Relaxed structures: PdAl5

One point defect at a time was put into PdAl5: Al vacancy (10-fold site); Pd vacancy; N interstitial. The perfect cell has 48 atoms. Its lattice was held, and the atoms relaxed.

A neutral Al vacancy (10-fold site) in PdAl5 (I4/mcm), 48-atom cell, relaxed in r2SCAN:
{"group": "I4/m", "cell": {"a": 8.992, "c": 19.95}, "sites": [["Al", "2b", 0, 0, 0.5], ["Al", "4c", 0, 0.5, 0], ["Al", "4d", 0, 0.5, 0.25], ["Al", "4e", 0, 0, 0.2523], ["Al", "16i", 0.0896, 0.238, 0.0689], ["Al", "16i", 0.1002, 0.7503, 0.1803], ["Al", "16i", 0.101, 0.7476, 0.3233], ["Al", "16i", 0.1046, 0.2518, 0.4298], ["Pd", "4e", 0, 0, 0.1293], ["Pd", "4e", 0, 0, 0.3763], ["Pd", "8g", 0, 0.5, 0.1247]]}

A neutral Al vacancy (10-fold site) in PdAl5 (I4/mcm), 48-atom cell, relaxed in PBEsol:
{"group": "I4/m", "cell": {"a": 8.956, "c": 19.997}, "sites": [["Al", "2b", 0, 0, 0.5], ["Al", "4c", 0, 0.5, 0], ["Al", "4d", 0, 0.5, 0.25], ["Al", "4e", 0, 0, 0.2523], ["Al", "16i", 0.0891, 0.2373, 0.0684], ["Al", "16i", 0.1, 0.75, 0.1806], ["Al", "16i", 0.1007, 0.7477, 0.323], ["Al", "16i", 0.1045, 0.2514, 0.43], ["Pd", "4e", 0, 0, 0.1293], ["Pd", "4e", 0, 0, 0.3763], ["Pd", "8g", 0, 0.5, 0.1246]]}

A neutral Pd vacancy in PdAl5 (I4/mcm), 48-atom cell, relaxed in r2SCAN:
{"group": "I422", "cell": {"a": 8.992, "c": 19.95}, "sites": [["Al", "4e", 0, 0, 0.1197], ["Al", "4e", 0, 0, 0.3746], ["Al", "8f", 0, 0.5, 0.125], ["Al", "16k", 0.095, 0.2442, 0.946], ["Al", "16k", 0.0988, 0.2497, 0.8043], ["Al", "16k", 0.1014, 0.2511, 0.4457], ["Al", "16k", 0.1018, 0.2498, 0.3047], ["Pd", "2b", 0, 0, 0.5], ["Pd", "4c", 0, 0.5, 0], ["Pd", "4d", 0, 0.5, 0.25], ["Pd", "4e", 0, 0, 0.2489]]}

A neutral Pd vacancy in PdAl5 (I4/mcm), 48-atom cell, relaxed in PBEsol:
{"group": "I422", "cell": {"a": 8.956, "c": 19.997}, "sites": [["Al", "4e", 0, 0, 0.1196], ["Al", "4e", 0, 0, 0.3744], ["Al", "8f", 0, 0.5, 0.125], ["Al", "16k", 0.0956, 0.245, 0.9458], ["Al", "16k", 0.0987, 0.2497, 0.8048], ["Al", "16k", 0.1004, 0.2507, 0.4452], ["Al", "16k", 0.1011, 0.2499, 0.3049], ["Pd", "2b", 0, 0, 0.5], ["Pd", "4c", 0, 0.5, 0], ["Pd", "4d", 0, 0.5, 0.25], ["Pd", "4e", 0, 0, 0.2487]]}

A neutral N interstitial in PdAl5 (I4/mcm), 48-atom cell, relaxed in r2SCAN:
{"group": "I-4m2", "cell": {"a": 8.992, "c": 19.95}, "sites": [["Al", "8i", 0, 0.1434, 0.1928], ["Al", "8i", 0, 0.1497, 0.5545], ["Al", "8i", 0, 0.1499, 0.6956], ["Al", "8i", 0, 0.1503, 0.0532], ["Al", "8i", 0, 0.3268, 0.3022], ["Al", "8i", 0, 0.3494, 0.4439], ["Al", "8i", 0, 0.3499, 0.9462], ["Al", "8i", 0, 0.3523, 0.8051], ["Al", "16j", 0.2481, 0.2503, 0.875], ["N", "2c", 0, 0.5, 0.25], ["Pd", "8g", 0.2493, 0.2493, 0.5], ["Pd", "8h", 0.245, 0.255, 0.75]]}

A neutral N interstitial in PdAl5 (I4/mcm), 48-atom cell, relaxed in PBEsol:
{"group": "I-4m2", "cell": {"a": 8.956, "c": 19.997}, "sites": [["Al", "8i", 0, 0.1443, 0.1926], ["Al", "8i", 0, 0.1501, 0.5548], ["Al", "8i", 0, 0.1503, 0.0534], ["Al", "8i", 0, 0.1505, 0.6953], ["Al", "8i", 0, 0.3266, 0.3028], ["Al", "8i", 0, 0.3491, 0.4437], ["Al", "8i", 0, 0.3498, 0.946], ["Al", "8i", 0, 0.352, 0.8055], ["Al", "16j", 0.2476, 0.2501, 0.875], ["N", "2c", 0, 0.5, 0.25], ["Pd", "8g", 0.2493, 0.2493, 0.5], ["Pd", "8h", 0.2449, 0.2551, 0.75]]}
